Relaxed structures: amorphous Si70Al15Sr15 oxide

A learned potential made each cell by melting and quenching, and DFT then relaxed it at 0 K.

A cell of the glass, with its volume free (Al6O64Si25Sr5), relaxed in r2SCAN+rVV10:
100
Lattice="11.215 0 0 0 11.215 0 0 0 11.215" pbc="T T T"
O 5.702 0.007 0.211
O 3.12 1.292 0.233
O 11.127 1.394 0.366
Si 1.196 6.367 0.485
O 1.604 3.442 0.618
Sr 1.785 10.515 0.745
O 4.316 3.53 0.846
Si 9.909 0.422 0.908
O 8.653 5.649 1.004
O 5.945 8.759 1
Si 2.996 2.671 1.094
O 2.605 6.32 1.249
Al 5.969 3.514 1.371
Si 5.769 10.295 1.502
O 0.031 6.106 1.594
O 10.614 10.368 1.557
O 8.969 1.295 1.876
O 6.42 2.009 2.099
Si 9.75 5.943 2.181
Sr 6.904 7.054 2.399
O 4.385 10.363 2.376
O 7.045 10.714 2.449
O 2.684 2.281 2.612
O 6.209 4.731 2.606
Si 7.559 1.058 2.652
Al 3.161 6.283 2.896
O 9.328 7.268 2.979
O 9.612 4.612 3.118
O 1.96 10.332 3.214
O 4.605 7.191 3.472
Sr 11.157 8.926 3.486
O 3.635 4.719 3.623
Si 3.447 10.621 3.701
O 0.869 4.114 3.833
Al 2.43 3.421 3.862
O 1.861 6.911 3.934
Al 5.357 4.388 4.071
O 7.879 1.287 4.22
Si 10.571 3.96 4.235
O 3.903 0.852 4.358
O 10.164 2.441 4.576
O 5.663 2.815 4.784
O 3.863 9.656 4.973
Si 4.991 7.072 5.061
Si 5.181 1.356 5.214
O 5.889 5.703 5.208
Si 8.955 1.674 5.364
O 2.785 3.034 5.486
Si 2.051 6.921 5.532
O 5.935 8.34 5.546
O 6.007 11.165 5.472
O 10.275 4.834 5.641
O 9.609 0.221 5.858
O 3.626 6.976 5.944
Si 5.207 9.788 5.891
O 1.167 8.239 5.966
O 1.424 5.716 6.416
O 8.412 2.508 6.612
O 4.622 1.683 6.815
Sr 7.865 4.866 6.796
Si 3.051 2.377 6.856
Si 0.16 4.839 6.86
O 0.635 3.336 7.17
O 1.993 1.241 7.34
O 0.157 10.147 7.304
Si 10.079 11.103 7.358
Si 1.117 8.861 7.471
O 4.938 9.93 7.464
O 6.3 3.7 8.037
O 2.605 9.013 8.004
O 10.57 1.234 8.142
Si 0.76 2.014 8.076
O 3.54 3.34 8.096
O 10.534 5.295 8.142
Si 5.069 2.764 8.226
O 8.84 10.583 8.264
O 0.397 7.852 8.495
Si 4.009 9.436 8.716
O 5.348 1.729 9.405
Sr 8.018 2.365 9.421
O 4.829 8.316 9.514
O 1.215 2.327 9.56
O 8.589 4.987 9.587
O 3.56 10.624 9.71
Si 10.349 5.276 9.79
Si 8.843 10.052 9.825
Si 11.035 8.006 9.995
O 7.631 9.074 10.023
O 10.339 9.453 10.078
O 9.941 6.857 10.218
O 0.788 5.553 10.343
Al 4.448 0.691 10.481
O 10.397 3.698 10.48
Al 6.22 8.187 10.547
O 8.908 0.174 10.787
Si 0.466 2.783 10.917
Si 7.691 5.292 10.932
O 6.663 6.521 10.873
O 7 3.853 11.202
O 0.983 7.974 11.171

A cell of the glass, with its volume free (Al4O62Si25Sr6), relaxed in r2SCAN+rVV10:
97
Lattice="11.2901 0 0 0 11.2901 0 0 0 11.2901" pbc="T T T"
Si 7.529 6.467 0.12
Si 2.396 0.209 0.19
Si 3.311 5.497 0.185
O 1.85 4.821 0.533
O 7.316 7.907 0.801
O 1.249 10.542 0.929
O 10.69 4.539 1.045
Si 8.472 9.034 1.032
O 3.604 0.705 1.061
O 8.084 5.399 1.199
Sr 5.296 2.286 1.26
O 4.007 5.883 1.58
O 7.664 10.32 1.6
Si 9.312 4.674 1.895
O 0.448 7.321 2.207
O 9.922 0.22 2.318
O 9.421 8.534 2.283
O 8.921 3.221 2.405
Al 0.316 11.06 2.35
O 7.404 1.261 2.743
Si 8.389 11.261 2.7
Sr 1.159 5.266 2.999
O 6.299 3.547 3.079
Si 10.811 8.29 3.073
O 1.255 0.948 3.201
O 9.692 5.524 3.249
Si 4.156 6.068 3.184
Si 7.63 2.782 3.33
O 0.353 9.635 3.439
O 5.688 6.352 3.623
O 3.666 4.566 3.729
O 3.098 7.144 3.692
O 8.227 10.615 4.198
O 10.405 7.631 4.529
Si 1.023 1.636 4.602
Si 9.485 6.315 4.638
O 1.92 2.983 4.677
O 10.793 2.179 4.769
Sr 2.36 9.027 4.812
O 8.233 2.731 4.872
Si 6.305 6.304 5.112
O 7.979 6.78 5.082
Si 3.089 4.005 5.154
O 2.262 5.343 5.627
Si 9.49 2.174 5.704
O 10.113 5.344 5.742
O 1.338 0.566 5.792
Si 8.036 10.863 5.769
O 6.254 4.923 5.865
O 5.873 7.64 5.936
O 6.549 0.028 6.244
O 9.142 0.695 6.283
O 4.005 3.418 6.28
O 8.344 9.48 6.548
O 1.133 7.509 6.557
Al 7.43 8.024 6.598
O 9.876 3.098 7.025
Al 5.531 3.827 7.022
Si 1.735 6.039 6.975
Si 10.376 4.655 7.175
Si 1.272 0.089 7.349
O 6.264 2.308 7.475
O 0.622 4.981 7.534
O 0.156 10.198 7.531
O 2.677 10.537 7.477
Si 6.267 0.714 7.738
Al 0.416 8.481 7.841
O 2.926 6.347 8.036
O 7.76 7.249 8.064
O 1.09 1.363 8.321
O 9.394 5.228 8.31
O 4.931 0.013 8.377
O 5.558 4.669 8.53
O 10.219 7.875 8.475
O 7.462 0.455 8.761
Si 9.085 6.769 8.822
O 4.094 8.729 8.804
Si 3.704 10.337 8.759
Sr 9.297 10.38 8.959
Si 2.997 7.556 9.141
O 1.58 8.344 9.132
Sr 8.358 2.644 9.235
O 10.233 1.178 9.794
Si 0.399 1.821 9.783
O 0.224 3.455 9.994
Si 5.678 4.505 10.102
O 2.931 10.7 10.121
O 0.179 6.108 10.262
O 8.762 6.594 10.377
O 3.191 6.862 10.598
O 6.558 3.288 10.656
O 6.184 5.943 10.728
O 4.169 4.323 10.777
O 1.479 1.448 10.914
Si 0.382 4.747 10.986
O 9.412 9.307 11.072
Sr 0.329 8.256 11.247

A cell of the glass, with its volume free (Al6O64Si25Sr5), relaxed in r2SCAN+rVV10:
100
Lattice="11.2373 0 0 0 11.2373 0 0 0 11.2373" pbc="T T T"
O 4.286 5.489 0.013
O 0.296 9.464 0.015
O 6.465 10.363 0.268
O 1.828 0.245 0.375
Si 2.808 6.099 0.427
Al 7.054 2.889 0.483
Si 10.033 9.259 0.564
O 9.122 10.593 0.645
O 9.259 6.02 1.011
O 3.078 7.48 1.209
O 1.526 2.475 1.412
O 2.11 5.019 1.417
O 5.259 0.902 1.718
O 4.243 9.751 1.731
Si 5.667 10.555 1.694
Si 1.572 0.893 1.884
O 3.987 3.215 1.87
O 10.099 8.399 1.916
Si 2.425 3.623 2.132
O 6.543 3.07 2.153
Si 9.386 6.987 2.331
Si 3.921 8.254 2.319
O 0.119 0.475 2.543
Si 5.142 2.295 2.546
O 5.394 7.676 2.605
O 7.894 7.32 2.83
O 2.763 0.571 2.856
O 6.61 10.129 2.914
Sr 6.045 5.391 2.982
Al 6.743 8.48 3.434
O 10.197 6.283 3.506
O 2.148 3.572 3.704
O 3.862 5.709 3.773
O 3.078 8.247 3.758
O 4.914 2.309 4.136
Si 0.024 0.268 4.177
O 10.811 3.541 4.254
Al 9.936 4.978 4.62
Si 1.006 3.014 4.677
O 8.259 4.505 4.723
Si 3.263 6.824 4.698
O 0.567 10.097 4.677
O 9.803 0.631 4.807
O 1.071 1.411 4.829
Sr 2.961 10.622 4.877
O 6.586 8.282 5.141
O 1.842 6.392 5.445
O 6.177 5.707 5.511
Si 4.97 2.335 5.768
Si 7.219 4.517 5.937
O 4.214 7.354 5.917
O 5.07 0.72 6.103
O 6.307 3.181 6.14
O 1.39 3.748 6.12
O 10.708 5.664 6.107
Si 5.824 7.233 6.089
Sr 11.017 8.387 6.151
Si 9.493 0.769 6.406
Si 1.02 5.343 6.374
O 3.767 2.969 6.601
O 8.219 1.527 6.88
O 9.365 10.426 6.963
O 10.824 1.367 7.163
O 1.809 8.582 7.319
O 6.682 10.2 7.341
O 1.853 11.18 7.328
O 7.877 4.828 7.378
O 4.109 10.002 7.514
Si 5.331 11.096 7.5
O 6.286 7.248 7.619
Al 2.591 3.522 7.804
O 1.498 5.199 7.952
Si 2.547 9.797 7.964
Si 8.141 9.995 7.963
Si 0.823 0.964 8.09
O 8.591 8.42 8.14
Al 7.082 5.976 8.439
O 1.703 2.214 8.569
Sr 7.234 2.566 8.647
O 5.361 0.873 8.728
O 10.841 7.222 8.734
O 5.94 5.004 9.213
O 3.568 3.804 9.284
Si 9.399 7.621 9.276
O 0.276 0.153 9.419
Al 0.628 5.916 9.378
O 8.164 10.715 9.417
O 8.448 6.272 9.639
O 2.462 10.006 9.613
Si 4.791 4.42 10.131
O 10.628 4.954 10.192
Sr 3.73 1.452 10.382
O 1.883 6.393 10.417
Si 1.179 10.539 10.474
O 9.3 8.372 10.669
O 5.536 3.119 10.819
Si 9.201 5.22 10.851
O 8.163 4.019 10.983
Si 7.849 11.071 10.975
O 7.684 1.422 11.061

A cell of the glass, with its volume free (Al4O62Si25Sr6), relaxed in r2SCAN+rVV10:
97
Lattice="11.2147 0 0 0 11.2147 0 0 0 11.2147" pbc="T T T"
Si 6.441 5.369 0.105
O 4.138 9.62 0.283
Si 8.674 10.496 0.348
O 1.542 9.507 0.359
O 10.21 6.743 0.466
Si 3.739 2.62 0.717
O 5.019 1.65 0.902
O 10.239 9.913 0.9
O 3.938 4.216 1.049
O 7.761 0.131 1.326
Si 0.561 10.083 1.516
O 2.491 2.241 1.709
O 6.309 4.942 1.687
Al 6.224 0.776 1.819
Sr 0.175 4.731 1.82
O 0.726 0.422 1.873
Si 4.119 9.797 1.874
Si 4.815 4.68 2.325
O 5.666 10.214 2.283
O 3.23 11.041 2.267
Si 2.101 0.929 2.6
O 3.655 8.505 2.713
O 0.629 9.238 2.856
O 0.793 6.586 2.96
O 8.137 9.177 3.038
O 4.206 5.964 3.064
O 9.377 4.849 3.204
O 6.497 1.559 3.327
O 4.703 3.452 3.339
O 9.333 2.164 3.474
O 6.013 7.801 3.454
Si 6.626 9.344 3.465
Si 4.439 7.434 3.646
Si 0.585 7.89 3.789
Sr 8.299 6.783 3.965
Si 9.667 3.554 4.099
O 2.013 0.999 4.174
Sr 8.589 0.193 4.292
Si 5.624 2.519 4.284
O 0.125 3.596 4.303
O 10.356 8.001 4.59
O 6.371 10.137 4.8
O 1.639 8.133 4.989
O 6.47 3.649 5.133
O 4.697 1.614 5.23
O 4.12 7.579 5.215
Al 3 1.433 5.558
Si 0.775 3.164 5.721
O 9.026 3.758 5.677
O 2.357 3.027 5.777
Si 9.844 8.596 6.049
Si 2.735 7.702 6.067
O 9.99 10.232 6.056
O 7.5 1.52 6.202
Si 7.603 3.101 6.169
O 8.372 8.013 6.248
O 0.019 1.883 6.372
O 0.419 4.487 6.71
O 2.512 6.225 6.721
Sr 5.711 11.142 6.782
O 3.151 0.244 6.884
Al 10.713 0.323 7.035
O 10.828 7.87 7.158
O 2.758 8.869 7.171
Si 1.6 5.22 7.577
O 7.421 3.777 7.712
Si 2.334 10.343 7.758
O 0.797 10.716 7.787
O 9.498 1.078 8.072
Sr 10.043 3.454 8.337
O 2.266 3.907 8.28
O 4.921 3.088 8.413
O 7.436 10.502 8.395
Si 10.906 7.266 8.637
O 5.214 7.511 8.637
Sr 7.451 8.107 8.575
O 0.829 6.104 8.708
Si 8.243 0.536 8.948
Si 6.468 3.181 8.936
O 9.52 6.418 9.092
Si 3.612 3.76 9.165
O 7.161 1.762 9.268
O 2.855 10.239 9.315
O 3.879 5.305 9.485
O 10.99 8.454 9.7
Si 4.381 6.827 9.782
O 3.034 7.678 10.227
O 6.397 4.101 10.275
O 9.031 0.266 10.353
O 3.259 2.734 10.379
Si 9.428 5.741 10.65
Si 2.834 9.245 10.584
O 10.013 4.278 10.653
O 7.874 6.017 11.012
O 8.356 9.006 10.963
O 5.344 6.535 11.103
Al 10.018 8.379 11.127

A cell of the glass, with its volume free (Al6O64Si25Sr5), relaxed in r2SCAN+rVV10:
100
Lattice="11.4218 0 0 0 11.4218 0 0 0 11.4218" pbc="T T T"
O 5.958 4.896 0.063
O 6.7 7.339 0.123
Si 5.382 6.406 0.196
O 11.122 4.45 0.272
O 10.952 11.192 0.427
Al 9.424 4.716 0.64
Si 7.419 8.68 0.701
O 5.534 0.872 0.845
O 6.242 9.765 0.827
O 8.772 3.234 1.243
O 2.204 5.211 1.247
O 1.705 9.178 1.323
O 9.097 6.171 1.413
Si 2.545 10.55 1.411
O 4.492 6.669 1.493
Si 5.512 10.939 1.702
Si 11.373 0.25 1.916
O 10.78 1.736 1.986
O 8.318 8.479 2.023
O 1.588 0.246 2.107
O 4.006 10.456 2.118
Si 3.198 6.011 2.248
O 10.931 7.789 2.393
Si 9.41 7.296 2.489
Al 9.482 2.655 2.726
Al 1.122 8.288 2.703
O 2.415 7.184 3.028
O 10.734 10.786 3.144
O 6.353 11.018 3.066
O 3.91 5.227 3.456
O 10.273 3.914 3.636
O 8.504 1.648 3.734
O 1.555 3.698 3.844
O 9.122 6.775 4.028
O 1.182 9.256 4.2
Si 0.121 3.485 4.5
Si 11.206 9.984 4.461
Al 3.003 4.255 4.571
Si 5.975 10.63 4.584
O 4.659 0.133 4.946
O 11.392 1.894 4.875
O 10.054 8.923 4.922
Sr 4.021 7.493 4.971
O 5.791 9.111 4.972
O 4.173 3.081 5.055
Si 7.939 1.431 5.183
Si 9.864 7.335 5.369
O 7.231 11.37 5.423
O 6.889 2.601 5.572
O 11.382 6.755 5.621
O 2.415 5.534 5.747
O 11.077 10.932 5.806
O 0.116 4.199 5.994
Si 10.802 1.085 6.101
Si 5.393 2.991 6.06
O 9.186 1.286 6.297
Si 0.883 5.588 6.308
Si 4.199 0.496 6.432
O 2.592 0.706 6.494
O 5.528 4.468 6.747
O 9.003 7.409 6.727
Sr 8.767 9.937 6.743
O 4.979 1.775 7.097
O 4.695 10.639 7.339
O 0.161 1.369 7.501
Si 1.766 1.307 7.76
O 4.678 6.758 7.809
O 0.932 5.798 7.928
O 2.286 2.794 8.11
Si 5.191 5.213 8.117
O 7.075 10.099 8.677
Si 5.454 10.312 8.712
O 2.426 7.82 8.844
O 4.017 4.506 8.944
O 2.09 0.333 9.012
O 6.573 5.255 8.988
O 9.637 10.55 9.013
Si 1.02 6.94 9.072
Sr 8.926 6.935 9.101
Si 4.011 7.58 9.09
O 11.167 7.889 9.082
O 4.758 8.985 9.268
Si 3.016 3.357 9.456
O 5.156 0.128 9.729
Si 8.29 10.443 9.839
O 6.783 2.776 10.147
Al 3.427 0.562 10.156
Sr 0.555 9.93 10.181
O 3.822 2.226 10.255
Si 6.982 4.347 10.335
O 1.85 3.852 10.435
O 4.36 6.729 10.395
O 8.545 4.801 10.483
O 7.821 0.356 10.608
O 1.188 6.335 10.56
Al 6.268 1.233 10.746
O 8.338 9.105 10.803
Sr 9.905 1.8 11.035
O 2.8 10.898 11.282
Si 1.199 4.957 11.417
